Relaxed crystal structures

Fe3AlGe (R-3m), relaxed in r2SCAN:
{"group": "R-3m", "cell": {"a": 5.037, "c": 18.687}, "sites": [["Fe", "18h", 0.1659, 0.8341, 0.4417], ["Al", "6c", 0, 0, 0.1086], ["Ge", "6c", 0, 0, 0.3317]]}
